Relaxed point defects in Cs2MgH12Se2O14 (P21/c)

Each is one defect in a periodic cell, named by the atoms that it adds and removes. Nearby atoms may have rearranged, and its site needn't be the most stable one. Unless it was free, the lattice is the bulk crystal's, which may come from another functional.

Cs in place of one O atom (Cs9H48Mg4O55Se8, charge +1), relaxed in r2SCAN:
124
Lattice="3.8323 0 9.1214 9.1146 0 -9.0939 0 12.9966 0" pbc="T T T"
O 9.091 8.705 -7.765
H 8.906 10.606 -7.654
O 8.748 11.564 -7.517
H 9.128 1.603 -6.89
H 8.054 5.3 -6.877
H 7.681 7.823 -6.795
H 8.977 11.76 -6.578
O 7.024 7.598 -6.105
O 8.259 5.129 -5.925
H 8.593 9.417 -5.887
O 7.903 2.483 -5.799
H 8.138 4.148 -5.806
Cs 5.887 11.097 -5.693
Se 6.408 1.855 -5.412
O 5.322 3.082 -5.175
H 8.591 9.702 -5.205
O 9.302 12.21 -4.88
H 5.567 4.553 -4.658
Cs 10.571 7.475 -4.595
Mg 7.375 6.351 -4.531
O 5.639 5.506 -4.371
O 6.493 0.906 -4.069
O 10.476 10.126 -3.601
H 5.131 5.579 -3.522
Se 9.354 11.33 -3.484
Cs 9.693 2.078 -3.276
H 7.684 8.916 -3.325
Cs 3.242 1.833 -3.218
O 7.621 7.929 -3.232
O 7.86 10.646 -3.157
O 8.325 5.243 -3.057
H 9.195 5.352 -2.606
H 2.874 5.349 -2.528
H 6.764 1.19 -2.378
H 7.686 4.88 -2.384
O 3.341 11.896 -2.352
H 7.726 7.761 -2.262
O 9.818 12.307 -2.226
O 10.928 5.56 -2.093
H 6.609 11.371 -2.091
O 4.507 5.625 -2.016
H 5.062 11.762 -1.872
H 11.473 11.881 -1.771
O 6.988 1.377 -1.438
O 5.932 11.636 -1.428
O 12.339 11.639 -1.365
H 6.839 2.342 -1.317
O 6.656 4.1 -1.33
Cs 4.661 8.548 -1.263
Cs 11.064 8.59 -0.977
H 2.449 12.206 -0.885
Se 5.153 4.635 -0.845
Se 11.528 4.649 -0.821
H 8.946 12.304 -0.768
O 4.156 3.332 -0.672
O 1.259 7.427 -0.717
O 10.525 3.357 -0.605
O 7.83 7.559 -0.533
H 4.565 1.748 -0.167
H 11.012 1.743 -0.112
O 1.908 12.137 -0.067
O 8.379 12.185 0.03
Mg 0.05 12.978 0.05
O 4.636 0.803 0.1
Mg 6.508 12.987 0.054
O 11.143 0.82 0.2
H 1.969 11.18 0.164
H 8.475 11.241 0.288
O 5.251 5.503 0.547
O 11.577 5.588 0.535
O 2.401 9.574 0.544
Se 1.45 8.233 0.705
O 8.877 9.65 0.844
H 4.087 0.728 0.912
Se 7.844 8.361 0.91
H 10.58 0.751 1.005
Cs 1.93 4.303 1.164
Cs 8.356 4.413 1.284
O 6.326 8.884 1.331
H 6.166 10.635 1.399
O 0.663 1.303 1.534
O 7.108 1.34 1.523
O 6.022 11.599 1.546
O 2.189 7.202 1.77
H 7.983 1.17 1.942
H 1.531 1.131 1.971
O 8.413 7.325 2.085
H 6.466 1.596 2.222
H 5.478 5.148 2.195
O 3.204 0.893 2.401
O 9.667 0.945 2.447
H 3.774 7.445 2.413
H 5.249 8.004 2.432
H 6.272 11.768 2.486
H 9.956 7.514 2.587
O 4.54 7.631 3.006
O 5.714 4.968 3.135
Cs 3.306 11.029 3.209
H 5.55 4.005 3.281
O 5.318 2.306 3.372
H 7.541 7.203 3.621
Se 3.776 1.772 3.688
O 2.771 3.081 3.852
O 6.531 12.064 4.166
H 3.297 4.463 4.444
O 7.011 7.298 4.441
Mg 5.221 6.369 4.563
H 7.108 8.246 4.707
O 3.444 5.373 4.828
O 3.727 0.842 5.046
O 7.531 9.768 5.193
Se 6.538 11.062 5.479
H 2.978 5.37 5.695
H 4.713 8.799 5.727
O 5.002 10.527 5.827
O 4.489 7.847 5.873
O 5.863 5.159 6.123
H 4.055 1.176 6.725
H 5.19 4.878 6.778
H 4.734 7.694 6.822
H 3.83 11.335 7.018
O 4.307 1.379 7.657
H 4.127 2.34 7.779
O 3.922 4.099 7.845

Se in place of one Mg atom (Cs8H48Mg3O56Se9, charge +2), loosely relaxed in r2SCAN:
124
Lattice="3.8323 0 9.1214 9.1146 0 -9.0939 0 12.9966 0" pbc="T T T"
Se 9.145 12.923 -8.658
H 8.99 10.156 -7.758
O 8.946 9.138 -7.748
O 8.809 11.75 -7.478
H 9.119 1.534 -6.956
H 7.965 5.333 -7.003
H 7.691 8.224 -6.636
O 8.231 5.184 -6.062
H 8.99 12.01 -6.057
O 7.067 7.887 -5.97
O 7.998 2.382 -5.89
H 8.151 4.22 -5.917
Se 6.484 1.9 -5.456
O 5.429 3.141 -5.346
H 10.164 7.164 -5.32
O 9.138 12.37 -5.07
H 5.768 4.776 -4.789
O 9.585 7.338 -4.554
O 5.838 5.702 -4.479
Mg 7.702 6.522 -4.531
H 9.65 8.309 -4.428
O 6.436 0.905 -4.166
O 10.112 9.97 -4.209
Se 9.138 11.217 -3.783
H 5.287 5.733 -3.663
O 7.6 10.707 -3.504
Cs 3.296 1.924 -3.253
Cs 9.732 2.125 -3.19
H 7.382 8.892 -3.245
O 8.285 5.14 -3.1
O 7.269 7.938 -3.057
H 9.157 5.236 -2.654
H 2.779 5.254 -2.748
O 9.754 12.102 -2.549
H 6.767 1.213 -2.441
H 7.624 4.845 -2.432
O 3.314 12.015 -2.316
O 10.828 5.221 -2.15
O 4.41 5.469 -2.189
H 6.479 11.377 -2.217
H 7.5 7.789 -2.106
H 4.983 11.791 -1.859
H 11.413 11.586 -1.819
O 7.053 1.405 -1.524
O 5.886 11.639 -1.485
H 6.825 2.355 -1.365
Cs 10.877 8.258 -1.394
O 6.549 4.06 -1.286
Cs 4.587 8.406 -1.297
O 12.176 11.206 -1.341
H 8.924 12.292 -0.954
Se 5.025 4.614 -0.904
Se 11.55 4.519 -0.827
H 2.621 12.291 -0.711
O 4.034 3.324 -0.612
O 10.772 3.097 -0.477
O 7.728 7.41 -0.463
O 1.051 7.456 -0.378
H 4.523 1.785 -0.216
Mg 6.534 0.005 -0.06
O 4.68 0.816 -0.092
O 8.412 12.202 -0.126
H 11.337 1.599 0.004
H 8.483 11.245 0.111
O 2.373 12.222 0.247
O 5.053 5.607 0.415
H 2.318 11.25 0.385
H 4.006 0.503 0.535
O 11.321 0.696 0.454
O 11.42 5.556 0.452
O 8.829 9.659 0.549
O 2.418 9.622 0.604
Se 1.364 8.411 0.9
Se 7.809 8.394 0.861
Cs 1.904 4.614 1.207
Cs 8.343 4.629 1.165
O 6.304 8.97 1.278
O 7.084 1.409 1.393
H 6.193 10.69 1.355
O 0.719 1.209 1.531
O 6.097 11.666 1.488
H 10.379 0.822 1.591
H 7.942 1.247 1.827
H 2.271 1.058 2.133
H 6.43 1.65 2.08
H 5.327 5.291 2.074
O 8.436 7.527 2.133
O 1.865 7.533 2.19
O 3.245 0.936 2.347
O 9.694 0.937 2.353
H 5.157 8.138 2.39
H 6.304 11.838 2.434
H 3.638 7.702 2.646
H 10.029 7.726 2.707
O 5.547 5.141 3.026
O 4.504 7.858 3.072
H 5.471 4.178 3.183
Cs 9.512 10.94 3.221
O 5.277 2.368 3.322
Cs 3.477 10.958 3.324
H 7.523 7.282 3.631
Se 3.75 1.907 3.704
O 2.696 3.159 3.765
O 6.486 12.084 4.192
H 3.131 4.786 4.315
O 6.976 7.347 4.445
Mg 5.117 6.51 4.542
O 3.211 5.7 4.659
H 7.091 8.278 4.748
O 3.652 0.929 5.003
O 7.556 9.844 5.277
H 2.687 5.679 5.491
Se 6.543 11.125 5.54
H 4.814 8.854 5.923
O 5.028 10.552 5.92
O 5.729 5.121 5.952
O 4.635 7.887 6.033
H 4.124 1.295 6.735
H 5.091 4.859 6.653
H 4.83 7.694 6.972
H 3.797 11.124 7.103
O 4.477 1.56 7.607
H 4.286 2.522 7.707
O 4.02 4.198 7.896
